Relaxed structures from a DFT study of these cases:
- In on Si's site with added H near the interface of HfO2/SiO2 on Si0.75Ge0.25(001) strained to Si
- In on Si's site near the interface of HfO2/SiO2 on Si0.75Ge0.25(001) strained to Si

They can include metastable forms and reference structures, such as a clean host or a free molecule. Learned potentials proposed many of the starting structures, and made any amorphous part.

A periodic cell (Ge22H5Hf33InO130Si99, charge -1, net moment 1 μB), relaxed in r2SCAN:
290
Lattice="10.8885 0 0 0 10.8885 0 1.0626 -0.3853 38.1647" pbc="T T T"
O 2.851 2.772 0.052
O 8.32 8.138 0.103
Si 4.054 3.872 0.22
Si 9.482 9.277 0.201
Si 1.606 1.755 0.329
Si 2.009 7.067 0.297
Si 4.083 9.391 0.277
Si 7.215 6.987 0.405
Si 7.516 1.807 0.486
Si 9.155 3.573 0.485
Ge 2.84 0.061 1.534
Si 0.253 8.146 1.491
Si 8.527 0.059 1.629
Si 5.686 2.78 1.587
Si 3.08 5.514 1.633
Ge 5.6 8.187 1.63
Ge 8.316 5.394 1.728
Ge 0.081 2.761 1.764
Si 4.313 1.385 2.921
Ge 1.57 4.221 2.997
Si 9.824 6.794 2.952
Si 1.53 9.526 2.96
Ge 7.036 9.622 2.969
Si 6.921 4.088 3.116
Si 4.345 6.81 3.106
Si 9.779 1.295 3.169
Ge 2.957 2.741 4.339
Ge 8.421 8.161 4.337
Si 5.625 0.056 4.358
Si 8.354 2.716 4.406
Si 0.212 5.521 4.428
Si 2.92 8.204 4.356
Si 0.273 -0.043 4.454
Si 5.657 5.465 4.49
Si 6.991 1.374 5.745
Si 4.291 9.566 5.74
Si 1.613 1.371 5.772
Si 4.269 4.111 5.779
Si 9.735 4.106 5.755
Si 7.052 6.815 5.788
Si 1.577 6.864 5.755
Si 9.761 9.521 5.766
Ge 8.377 0.006 7.118
Si 2.976 0.051 7.143
Si 0.23 2.743 7.099
Ge 5.623 2.723 7.131
Si 8.421 5.484 7.147
Si 5.658 8.182 7.093
Ge 2.918 5.489 7.154
Ge 11.082 8.157 7.174
Si 9.799 1.371 8.475
Si 1.532 4.107 8.52
Ge 7.004 4.143 8.52
Si 4.331 6.848 8.515
Si 7.023 9.483 8.488
Ge 1.589 9.583 8.544
Si 4.295 1.376 8.566
Si 9.73 6.798 8.594
Si 5.678 -0.063 9.821
Si 11.054 0.015 9.914
Ge 8.444 2.73 9.856
Si 2.935 2.802 9.866
Si 5.643 5.513 9.908
Si 11.099 5.455 9.942
Si 8.371 8.189 9.933
Ge 2.971 8.18 9.954
Si 7.18 1.161 11.114
Si 1.572 1.408 11.148
Si 4.213 4.239 11.245
Si 9.716 4.121 11.293
Si 6.994 6.843 11.291
Si 1.508 6.866 11.338
Si 4.386 9.562 11.295
Si 9.686 9.57 11.356
H 6.173 2.118 11.675
Ge 2.966 0.095 12.524
Ge 11.066 2.667 12.557
Ge 8.377 5.519 12.694
Si 2.934 5.589 12.657
Si 11.061 8.224 12.727
Si 8.322 0.001 12.793
Ge 5.687 8.194 12.762
In 5.386 3.041 13.165
Ge 1.607 4.075 13.875
Si 1.644 9.617 13.905
Si 9.742 1.342 14.065
Si 9.75 6.852 14.13
Si 4.234 6.88 14.176
Si 4.149 1.168 14.278
Si 7.182 4.299 14.359
Ge 7.03 9.564 14.353
Si 0.49 0.182 15.326
Si 2.541 2.456 15.302
Si 11.003 5.23 15.261
Si 8.826 3.023 15.404
Si 3.227 8.697 15.367
Si 5.89 5.874 15.523
Si 5.025 10.292 15.507
Si 8.261 7.912 15.658
O 1.34 1.486 15.855
O 10.005 4.066 15.921
O 6.944 7.019 16.03
H 0.901 5.88 16.335
O 3.025 3.307 16.606
O 8.252 2.213 16.712
O 11.167 10.201 16.716
O 2.432 8.572 16.841
O 5.125 5.443 16.904
H 5.286 10.67 16.927
O 8.945 8.132 17.149
Si 1.269 9.341 17.689
O 6.486 3.557 18.06
Si 7.877 2.734 18.192
Si 2.595 3.392 18.156
O 10.038 5.93 18.17
O 1.079 3.996 18.302
Si 5.325 4.662 18.289
Si 9.794 7.519 18.388
O 11.225 8.268 18.466
O 9.222 3.498 18.727
O 2.697 1.919 18.791
O 3.842 4.225 18.812
Si 10.507 4.518 18.833
O 1.988 10.273 18.81
O 7.457 1.514 19.146
O 5.962 5.574 19.472
Si 2.071 0.746 19.684
O 8.989 7.732 19.817
O 0.562 1.249 20.048
O 6.663 10.074 20.151
Si 7.53 0.549 20.422
O 10.724 4.788 20.408
O 9.122 0.247 20.621
O 2.918 0.548 21.046
Si 6.383 5.182 20.984
Si 10.392 1.022 21.219
O 7.824 4.526 21.273
Si 9.188 7.985 21.406
Hf 5.995 8.793 21.471
O 5.278 4.148 21.607
O 6.375 6.653 21.691
O 7.069 1.212 21.814
O 3.244 5.747 21.834
O 10.354 8.95 21.771
Hf 9.715 4.46 21.999
O 10.039 2.412 22.06
O 4.145 8.22 22.054
O 7.845 8.566 22.231
O 2.844 3.13 22.33
O 9.318 6.578 22.267
O 1.544 7.69 22.319
Si 3.881 4.353 22.358
O 11.048 0.275 22.504
Si 3.007 7.176 22.538
O 5.394 10.263 22.74
Hf 3.143 1.021 22.951
O 11.287 4.806 23.32
Hf 0.69 9.227 23.296
Hf 7.573 6.627 23.507
O 2.582 9.944 23.459
Hf 6.578 0.839 23.699
O 4.902 1.946 23.743
O 1.588 1.803 23.905
O 3.834 4.585 24.017
O 6.462 4.995 23.988
Hf 10.432 1.531 24.121
O 8.853 4.857 24.127
O 8.407 1.974 24.168
O 3.339 7.194 24.214
O 5.872 7.603 24.219
Hf 1.84 3.816 24.343
Hf 4.436 9.183 24.292
O 11.458 7.821 24.829
Hf 10.424 6.026 24.9
O 10.629 10.593 24.899
O 8.724 7.448 24.958
O 6.215 10.136 25.058
O 3.713 0.325 25.221
Hf 7.497 3.595 25.176
Hf 5.032 5.91 25.152
O 10.993 3.061 25.425
O 1.373 5.471 25.636
O 6.577 1.661 25.708
Hf 4.533 2.187 25.874
O 2.709 3.002 26.071
O 5.581 4 26.101
Hf 2.151 7.307 26.177
O 3.711 8.76 26.196
O 6.695 6.261 26.488
O 3.753 6.012 26.674
O 8.594 9.763 26.689
O 9.786 5.987 26.775
Hf 6.804 -0.253 26.922
O 1.45 0.764 27.012
Hf 8.29 7.58 26.95
O 1.275 9.109 27.033
Hf 10.514 10.409 26.954
O 7.992 3.747 27.068
Hf 3.017 10.464 27.066
O 9.919 1.441 27.197
Hf 0.934 2.703 27.323
O 4.694 0.881 27.513
O 6.49 8.802 27.719
Hf 6.505 4.905 28.055
O 1.942 6.896 28.237
O 9.967 7.939 28.184
O 7.263 1.124 28.354
O 10.385 3.903 28.363
Hf 8.871 2.485 28.538
O 2.232 3.784 28.483
O 4.895 3.67 28.628
Hf 3.376 5.46 28.659
O 8.017 6.162 28.712
Hf 9.95 5.844 28.913
O 5.22 6.38 29.01
O 2.764 9.712 29.031
O 10.614 10.325 29.037
Hf 0.828 8.501 29.141
Hf 5.592 1.873 29.359
O 0.919 1.857 29.506
Hf 5.759 8.318 29.549
O 7.294 3.46 29.562
O 5.407 10.475 29.819
O 3.722 1.497 30.049
O 11.064 6.924 30.273
O 9.275 1.873 30.432
Hf 2.352 2.959 30.36
O 2.899 5.102 30.543
O 7.377 8.191 30.524
Hf 10.895 0.48 30.746
Hf 3.605 10.353 30.68
O 9.531 4.658 30.891
O 4.396 8.459 31.045
O 0.909 9.35 31.048
O 5.843 2.497 31.391
Hf 7.922 3.234 31.554
O 1.942 0.844 31.756
O 1.045 3.674 31.809
Si 10.567 4.491 32.112
Si 7.704 8.391 32.094
O 3.493 3.366 32.229
O 7.064 4.921 32.22
Hf 11.157 7.856 32.304
O 9.872 0.084 32.433
O 2.384 7.199 32.416
O 9.164 7.828 32.357
O 7.455 9.939 32.461
Hf 2.504 5.17 32.621
Si 4.826 2.588 32.669
O 7.793 1.691 32.777
O 11.226 5.799 32.779
O 6.491 7.579 32.908
O 3.203 9.824 32.855
O 4.258 1.1 33.028
Si 8.398 0.234 33.077
Si 2.742 0.463 33.146
O 4.716 5.931 33.093
Hf 4.045 7.937 33.12
O 9.74 3.574 33.205
Si 6.366 5.925 33.242
O 5.438 3.307 33.997
O 11.187 8.716 34.086
O 1.917 0.769 34.46
O 2.434 5.179 34.578
O 8.249 0.05 34.696
O 7.178 5.825 34.651
Si 9.967 3.421 34.872
O 3.405 7.592 34.969
O 11.498 2.873 35.193
O 8.773 2.492 35.399
O 9.629 4.903 35.405
O 9.25 7.459 35.381
O 3.479 2.535 35.46
Si 5.107 2.789 35.53
Si 10.747 8.13 35.52
Si 1.948 1.954 35.582
Si 8.481 6.05 35.614
Si 2.429 6.43 35.603
Si 7.794 1.224 35.713
O 6.182 1.552 35.658
O 11.807 6.958 35.862
O 5.443 3.792 36.768
O 10.816 9.204 36.761
O 1.857 1.266 37.041
O 2.838 5.86 37.066
O 7.869 5.976 37.111
O 8.128 0.757 37.208
H 5.799 9.575 37.232
H 10.713 3.619 37.327
O 4.032 7.908 37.954

A periodic cell (Ge22H5Hf33InO130Si99, charge -1, net moment 1 μB), relaxed in r2SCAN:
290
Lattice="10.8885 0 0 0 10.8885 0 1.0626 -0.3853 38.1647" pbc="T T T"
O 2.842 2.776 0.051
O 8.314 8.138 0.102
Si 4.046 3.874 0.218
Si 9.476 9.277 0.2
Si 1.6 1.756 0.328
Si 2.003 7.069 0.298
Si 4.076 9.393 0.277
Si 7.209 6.987 0.404
Si 7.507 1.809 0.49
Si 9.147 3.572 0.488
Ge 2.834 0.064 1.533
Si 0.246 8.147 1.49
Si 8.52 0.059 1.629
Si 5.677 2.787 1.586
Si 3.075 5.516 1.633
Ge 5.593 8.188 1.628
Ge 8.308 5.396 1.728
Ge 0.074 2.759 1.764
Si 4.306 1.389 2.919
Ge 1.565 4.221 2.994
Si 9.816 6.797 2.951
Si 1.523 9.528 2.959
Ge 7.029 9.621 2.967
Si 6.91 4.094 3.118
Si 4.34 6.812 3.105
Si 9.773 1.294 3.169
Ge 2.945 2.74 4.34
Si 2.914 8.206 4.349
Ge 8.415 8.162 4.337
Si 5.62 0.062 4.351
Si 8.339 2.714 4.394
Si 0.205 5.518 4.421
Si 0.266 -0.044 4.454
Si 5.652 5.477 4.495
Si 6.985 1.373 5.743
Si 9.72 4.102 5.739
Si 1.569 6.865 5.743
Si 4.286 9.572 5.729
Si 1.601 1.368 5.777
Si 4.264 4.113 5.772
Si 7.048 6.826 5.798
Si 9.752 9.522 5.768
Si 2.972 0.047 7.137
Ge 8.368 0.008 7.125
Ge 5.615 2.72 7.124
Si 11.083 2.729 7.088
Ge 2.908 5.491 7.139
Si 8.42 5.481 7.139
Si 5.663 8.214 7.093
Ge 11.075 8.152 7.166
Si 9.77 1.373 8.498
Si 1.49 4.113 8.479
Ge 7.018 4.121 8.509
Si 4.32 6.876 8.48
Si 7.006 9.519 8.522
Ge 1.583 9.578 8.535
Si 4.299 1.364 8.559
Si 9.722 6.798 8.588
Si 2.87 2.775 9.791
Si 5.667 5.554 9.835
Si 5.691 -0.002 9.888
Si 11.053 0.005 9.908
Ge 8.395 2.702 9.907
Si 11.092 5.448 9.937
Ge 2.972 8.179 9.95
Si 8.367 8.185 9.928
Si 1.568 1.393 11.149
Si 4.128 4.312 11.061
Si 7.107 1.235 11.274
Si 9.713 4.106 11.283
Si 1.556 6.811 11.329
Si 6.997 6.833 11.289
Si 4.388 9.56 11.291
Si 9.743 9.502 11.353
H 5.002 3.326 11.772
Ge 2.969 0.084 12.529
Ge 11.06 2.649 12.553
Si 8.381 -0.063 12.748
Si 2.973 5.533 12.68
Ge 8.379 5.498 12.691
Si 11.11 8.161 12.722
Ge 5.687 8.18 12.753
In 5.982 2.429 13.187
Ge 1.614 4.038 13.871
Si 1.649 9.592 13.903
Si 9.748 1.311 14.063
Si 9.761 6.826 14.127
Si 4.251 6.858 14.175
Si 4.155 1.145 14.293
Ge 7.051 9.534 14.336
Si 7.184 4.275 14.36
Si 0.504 0.165 15.326
Si 2.565 2.453 15.309
Si 11.024 5.212 15.259
Si 8.849 3.017 15.405
Si 3.228 8.665 15.366
Si 5.882 5.835 15.523
Si 5.032 10.25 15.502
Si 8.266 7.881 15.654
O 1.385 1.449 15.848
O 10.048 4.033 15.924
O 6.969 6.956 16.015
H 0.925 5.867 16.328
O 3.027 3.308 16.614
O 8.265 2.206 16.71
O 11.175 10.189 16.718
O 2.434 8.553 16.84
O 5.118 5.426 16.91
H 5.301 10.617 16.924
O 8.943 8.111 17.146
Si 1.274 9.326 17.691
O 6.494 3.546 18.054
Si 7.884 2.722 18.191
Si 2.599 3.379 18.166
O 10.044 5.916 18.163
O 1.086 3.985 18.313
Si 5.33 4.645 18.294
Si 9.795 7.504 18.386
O 11.225 8.254 18.463
O 9.229 3.486 18.729
O 2.698 1.9 18.786
O 3.85 4.204 18.824
Si 10.511 4.508 18.838
O 1.997 10.254 18.812
O 7.459 1.501 19.14
O 5.968 5.56 19.473
Si 2.075 0.729 19.686
O 8.992 7.716 19.815
O 0.564 1.23 20.046
O 6.664 10.064 20.15
Si 7.53 0.539 20.421
O 10.722 4.786 20.411
O 9.122 0.238 20.619
O 2.921 0.537 21.048
Si 6.386 5.172 20.987
Si 10.393 1.012 21.219
O 7.826 4.515 21.276
Si 9.19 7.974 21.404
Hf 5.996 8.785 21.473
O 5.279 4.139 21.609
O 6.377 6.645 21.691
O 7.07 1.204 21.811
O 3.246 5.738 21.835
O 10.359 8.939 21.765
Hf 9.716 4.45 22.003
O 4.145 8.212 22.05
O 10.042 2.404 22.056
O 7.848 8.557 22.228
O 2.845 3.121 22.331
O 9.319 6.569 22.268
O 1.546 7.68 22.319
Si 3.882 4.344 22.36
O 11.046 0.265 22.505
Si 3.009 7.168 22.538
O 5.396 10.255 22.74
Hf 3.144 1.013 22.954
O 11.288 4.798 23.321
Hf 0.69 9.217 23.294
Hf 7.575 6.621 23.508
O 2.582 9.935 23.458
Hf 6.58 0.832 23.698
O 4.904 1.939 23.741
O 1.587 1.795 23.904
O 3.835 4.576 24.019
O 6.463 4.99 23.988
Hf 10.433 1.522 24.122
O 8.854 4.851 24.128
O 8.408 1.969 24.165
O 3.341 7.187 24.213
O 5.873 7.598 24.217
Hf 1.841 3.808 24.345
Hf 4.436 9.177 24.293
O 11.458 7.813 24.829
Hf 10.424 6.019 24.902
O 10.629 10.585 24.9
O 8.725 7.442 24.959
O 6.213 10.131 25.058
O 3.711 0.319 25.218
Hf 7.496 3.589 25.177
Hf 5.032 5.905 25.152
O 10.993 3.053 25.425
O 1.373 5.464 25.637
O 6.578 1.656 25.707
Hf 4.532 2.181 25.872
O 2.708 2.995 26.073
O 5.581 3.995 26.101
Hf 2.151 7.301 26.178
O 3.71 8.754 26.196
O 6.694 6.256 26.487
O 3.753 6.006 26.675
O 8.593 9.758 26.689
O 9.786 5.982 26.776
Hf 6.802 -0.259 26.923
O 1.448 0.758 27.013
Hf 8.29 7.576 26.951
O 1.274 9.104 27.033
Hf 10.512 10.402 26.955
O 7.991 3.743 27.068
Hf 3.016 10.459 27.066
O 9.917 1.435 27.197
Hf 0.933 2.697 27.324
O 4.694 0.875 27.511
O 6.49 8.796 27.719
Hf 6.504 4.9 28.055
O 1.941 6.89 28.237
O 9.966 7.935 28.183
O 7.262 1.119 28.354
O 10.383 3.898 28.363
Hf 8.87 2.48 28.539
O 2.231 3.778 28.485
O 4.893 3.667 28.629
Hf 3.376 5.454 28.66
O 8.016 6.158 28.712
Hf 9.949 5.839 28.914
O 5.219 6.376 29.011
O 2.762 9.708 29.03
O 10.612 10.32 29.038
Hf 0.828 8.496 29.141
Hf 5.59 1.869 29.358
O 0.917 1.852 29.506
Hf 5.758 8.313 29.549
O 7.292 3.456 29.561
O 5.406 10.471 29.818
O 3.72 1.493 30.047
O 11.062 6.92 30.273
O 9.272 1.868 30.433
Hf 2.349 2.954 30.361
O 2.896 5.098 30.544
O 7.376 8.189 30.525
Hf 10.892 0.475 30.747
Hf 3.603 10.35 30.68
O 9.53 4.653 30.891
O 4.393 8.456 31.045
O 0.907 9.345 31.049
O 5.84 2.493 31.391
Hf 7.919 3.229 31.554
O 1.94 0.841 31.755
O 1.043 3.669 31.81
Si 10.565 4.487 32.112
Si 7.702 8.387 32.095
O 3.49 3.361 32.229
O 7.062 4.917 32.22
Hf 11.155 7.852 32.305
O 9.87 0.08 32.435
O 2.382 7.195 32.416
O 9.162 7.823 32.357
O 7.454 9.935 32.464
Hf 2.501 5.166 32.622
Si 4.824 2.584 32.669
O 7.79 1.687 32.777
O 11.224 5.795 32.78
O 6.488 7.575 32.907
O 3.2 9.82 32.854
O 4.255 1.096 33.027
Si 8.395 0.23 33.079
Si 2.74 0.46 33.146
O 4.713 5.927 33.093
Hf 4.042 7.934 33.12
O 9.736 3.57 33.205
Si 6.363 5.921 33.242
O 5.435 3.304 33.996
O 11.184 8.714 34.085
O 1.913 0.766 34.459
O 2.431 5.176 34.579
O 8.245 0.048 34.699
O 7.175 5.822 34.651
Si 9.963 3.419 34.872
O 3.402 7.59 34.969
O 11.494 2.87 35.193
O 8.769 2.49 35.4
O 9.625 4.901 35.404
O 9.246 7.456 35.38
O 3.475 2.533 35.458
Si 5.102 2.788 35.529
Si 10.743 8.128 35.519
Si 1.944 1.951 35.581
Si 8.477 6.048 35.613
Si 2.425 6.429 35.604
Si 7.79 1.222 35.715
O 6.178 1.551 35.658
O 11.803 6.956 35.862
O 5.437 3.792 36.766
O 10.811 9.204 36.76
O 1.852 1.263 37.04
O 2.834 5.861 37.068
O 7.864 5.974 37.11
O 8.121 0.758 37.211
H 5.791 9.577 37.231
H 10.704 3.618 37.329
O 4.025 7.911 37.955

A periodic cell (Ge22H5Hf33InO130Si99, charge -1, net moment 1 μB), relaxed in r2SCAN:
290
Lattice="10.8885 0 0 0 10.8885 0 1.0626 -0.3853 38.1647" pbc="T T T"
O 2.849 2.767 0.05
O 8.32 8.134 0.101
Si 4.053 3.865 0.215
Si 9.482 9.273 0.196
Si 1.603 1.75 0.324
Si 2.007 7.062 0.292
Si 4.079 9.387 0.27
Si 7.215 6.982 0.399
Si 7.511 1.804 0.48
Si 9.151 3.573 0.475
Ge 2.838 0.056 1.533
Si 0.253 8.143 1.491
Si 8.523 0.054 1.626
Si 5.684 2.775 1.589
Si 3.079 5.509 1.629
Ge 5.597 8.182 1.622
Ge 8.317 5.391 1.726
Ge 0.076 2.759 1.756
Si 4.312 1.376 2.924
Ge 1.571 4.212 2.985
Si 9.826 6.791 2.955
Si 1.528 9.524 2.964
Ge 7.034 9.613 2.958
Si 6.918 4.09 3.116
Si 4.342 6.809 3.103
Si 9.775 1.295 3.165
Ge 2.947 2.735 4.338
Ge 8.42 8.164 4.336
Si 5.627 0.039 4.361
Si 8.346 2.715 4.409
Si 0.226 5.512 4.428
Si 2.919 8.202 4.367
Si 0.267 -0.043 4.462
Si 5.657 5.469 4.499
Si 6.99 1.361 5.742
Si 9.741 4.098 5.747
Si 1.608 1.37 5.783
Si 4.255 4.111 5.773
Si 7.048 6.834 5.794
Si 1.584 6.857 5.767
Si 9.754 9.521 5.773
Si 4.295 9.553 5.76
Ge 8.371 0.003 7.139
Si 0.218 2.736 7.114
Ge 5.601 2.705 7.114
Si 8.43 5.493 7.131
Si 5.664 8.182 7.144
Si 2.979 0.047 7.162
Ge 2.93 5.487 7.184
Ge 11.081 8.152 7.182
Si 9.802 1.353 8.501
Si 1.51 4.11 8.521
Ge 7.044 4.09 8.455
Si 7.004 9.523 8.537
Si 4.291 1.381 8.589
Si 4.386 6.795 8.568
Si 9.716 6.806 8.603
Ge 1.613 9.55 8.553
Si 5.702 0.018 9.906
Si 11.076 -0.008 9.929
Ge 8.409 2.686 9.889
Si 2.9 2.809 9.867
Si 8.362 8.209 9.949
Si 11.085 5.46 9.957
Ge 3.006 8.155 9.984
Si 5.756 5.367 10.073
H 6.744 4.402 10.887
Si 1.556 1.414 11.164
Si 7.043 1.33 11.297
Si 9.669 4.139 11.287
Si 4.148 4.186 11.303
Si 1.509 6.861 11.348
Si 6.997 6.906 11.347
Si 4.369 9.605 11.31
Si 9.699 9.56 11.376
Ge 2.959 0.133 12.565
Ge 11.034 2.685 12.554
Ge 8.363 5.548 12.741
Si 2.909 5.579 12.683
Si 11.073 8.22 12.737
Si 8.32 0.014 12.762
In 5.624 2.781 12.837
Ge 5.662 8.241 12.786
Ge 1.581 4.064 13.889
Si 1.642 9.618 13.908
Si 9.731 1.345 14.068
Si 4.227 6.881 14.179
Si 9.769 6.865 14.152
Si 4.224 1.232 14.261
Si 7.093 4.239 14.293
Ge 7.032 9.585 14.362
Si 0.496 0.193 15.324
Si 2.577 2.463 15.288
Si 10.988 5.222 15.281
Si 8.775 3.038 15.379
Si 3.229 8.702 15.372
Si 5.879 5.838 15.498
Si 5.018 10.318 15.508
Si 8.249 7.908 15.655
O 1.398 1.461 15.845
O 9.948 4.082 15.917
O 6.965 6.961 15.997
H 0.896 5.841 16.366
O 3.021 3.324 16.604
O 8.214 2.228 16.7
O 11.155 10.219 16.719
O 2.421 8.582 16.843
O 5.117 5.443 16.898
H 5.269 10.679 16.936
O 8.91 8.137 17.16
Si 1.255 9.349 17.683
Si 2.582 3.403 18.147
O 6.462 3.556 18.088
Si 7.857 2.738 18.182
O 10.021 5.937 18.174
O 1.061 3.993 18.298
Si 5.305 4.67 18.285
Si 9.775 7.526 18.384
O 11.205 8.278 18.463
O 9.204 3.499 18.725
O 2.688 1.929 18.788
O 3.82 4.241 18.816
Si 10.489 4.519 18.822
O 1.976 10.276 18.811
O 7.456 1.508 19.137
O 5.941 5.589 19.47
Si 2.06 0.753 19.671
O 8.977 7.734 19.822
O 11.439 1.256 20.042
O 6.657 10.075 20.15
Si 7.522 0.551 20.415
O 10.71 4.786 20.401
O 9.112 0.246 20.628
O 2.905 0.554 21.038
Si 6.368 5.186 20.974
Si 10.385 1.025 21.214
O 7.811 4.535 21.273
Si 9.176 7.986 21.408
Hf 5.987 8.791 21.46
O 5.267 4.149 21.602
O 6.359 6.654 21.693
O 7.056 1.216 21.807
O 3.233 5.751 21.829
O 10.338 8.954 21.78
Hf 9.704 4.461 21.987
O 10.029 2.412 22.06
O 4.138 8.224 22.066
O 7.83 8.563 22.232
O 2.83 3.134 22.326
Si 3.869 4.356 22.349
O 9.311 6.58 22.271
O 1.535 7.695 22.316
O 11.05 0.28 22.497
Si 2.997 7.177 22.536
O 5.385 10.264 22.734
Hf 3.128 1.023 22.936
O 11.275 4.806 23.315
Hf 0.681 9.231 23.293
Hf 7.561 6.621 23.5
O 2.576 9.948 23.458
Hf 6.564 0.84 23.687
O 4.884 1.943 23.74
O 1.582 1.805 23.903
O 3.823 4.586 24.01
O 6.451 4.99 23.987
Hf 10.424 1.534 24.11
O 8.843 4.855 24.127
O 8.397 1.972 24.166
O 3.326 7.192 24.213
O 5.862 7.597 24.223
Hf 1.831 3.819 24.335
Hf 4.429 9.179 24.283
O 11.447 7.823 24.827
Hf 10.413 6.027 24.891
O 10.619 10.596 24.893
O 8.711 7.445 24.955
O 6.21 10.134 25.048
Hf 5.022 5.906 25.148
O 3.707 0.322 25.226
Hf 7.49 3.594 25.173
O 10.985 3.059 25.421
O 1.362 5.47 25.631
O 6.566 1.658 25.702
Hf 4.526 2.183 25.873
O 2.704 3.001 26.062
O 5.573 3.996 26.099
Hf 2.142 7.306 26.169
O 3.702 8.759 26.191
O 6.686 6.256 26.488
O 3.742 6.008 26.671
O 8.59 9.759 26.685
O 9.775 5.985 26.769
Hf 6.806 -0.255 26.91
Hf 8.283 7.573 26.944
Hf 10.51 10.408 26.946
O 1.444 0.762 27.008
O 1.268 9.108 27.029
O 7.983 3.743 27.067
Hf 3.01 10.46 27.063
O 9.913 1.439 27.194
Hf 0.927 2.702 27.314
O 4.68 0.881 27.513
O 6.477 8.806 27.712
Hf 6.497 4.9 28.052
O 1.933 6.893 28.232
O 9.959 7.933 28.181
O 7.255 1.12 28.347
O 10.378 3.9 28.358
Hf 8.865 2.482 28.535
O 2.226 3.78 28.477
O 4.89 3.66 28.623
Hf 3.366 5.459 28.653
O 8.01 6.157 28.71
Hf 9.943 5.841 28.907
O 5.211 6.377 29.006
O 2.759 9.707 29.027
O 10.607 10.321 29.031
Hf 0.82 8.498 29.136
Hf 5.586 1.867 29.359
O 0.913 1.853 29.503
Hf 5.752 8.316 29.543
O 7.287 3.454 29.561
O 5.4 10.473 29.819
O 3.716 1.492 30.049
O 11.057 6.92 30.269
O 9.268 1.867 30.429
Hf 2.346 2.955 30.354
O 2.892 5.098 30.539
O 7.37 8.189 30.518
Hf 10.888 0.476 30.741
Hf 3.596 10.349 30.678
O 9.525 4.652 30.886
O 4.39 8.455 31.041
O 0.903 9.345 31.043
O 5.837 2.49 31.39
Hf 7.916 3.228 31.551
O 1.935 0.838 31.754
O 1.04 3.669 31.805
Si 10.562 4.486 32.106
Si 7.698 8.387 32.088
O 3.487 3.362 32.225
O 7.059 4.916 32.217
Hf 11.152 7.851 32.298
O 9.867 0.078 32.428
O 2.379 7.194 32.411
O 9.158 7.824 32.351
O 7.449 9.935 32.458
Hf 2.498 5.165 32.616
Si 4.819 2.583 32.666
O 7.788 1.686 32.775
O 11.22 5.794 32.775
O 6.485 7.575 32.902
O 3.198 9.819 32.852
O 4.25 1.096 33.027
Si 8.393 0.228 33.072
Si 2.736 0.458 33.143
O 4.711 5.926 33.089
Hf 4.039 7.932 33.115
O 9.736 3.567 33.199
Si 6.361 5.921 33.238
O 5.433 3.303 33.993
O 11.184 8.71 34.08
O 1.911 0.763 34.458
O 2.428 5.174 34.573
O 7.174 5.822 34.647
O 8.245 0.045 34.693
Si 9.963 3.417 34.866
O 3.4 7.587 34.965
O 11.494 2.868 35.188
O 8.769 2.489 35.395
O 9.626 4.899 35.396
O 9.247 7.455 35.376
O 3.475 2.53 35.457
Si 5.102 2.784 35.525
Si 10.744 8.125 35.514
Si 1.944 1.949 35.578
Si 8.478 6.046 35.607
Si 2.424 6.425 35.598
Si 7.79 1.22 35.707
O 6.178 1.546 35.653
O 11.803 6.953 35.86
O 5.441 3.785 36.764
O 10.814 9.2 36.755
O 1.853 1.261 37.037
O 2.835 5.855 37.062
O 7.87 5.969 37.106
O 8.123 0.755 37.203
H 5.792 9.573 37.224
H 10.706 3.618 37.316
O 4.03 7.902 37.947
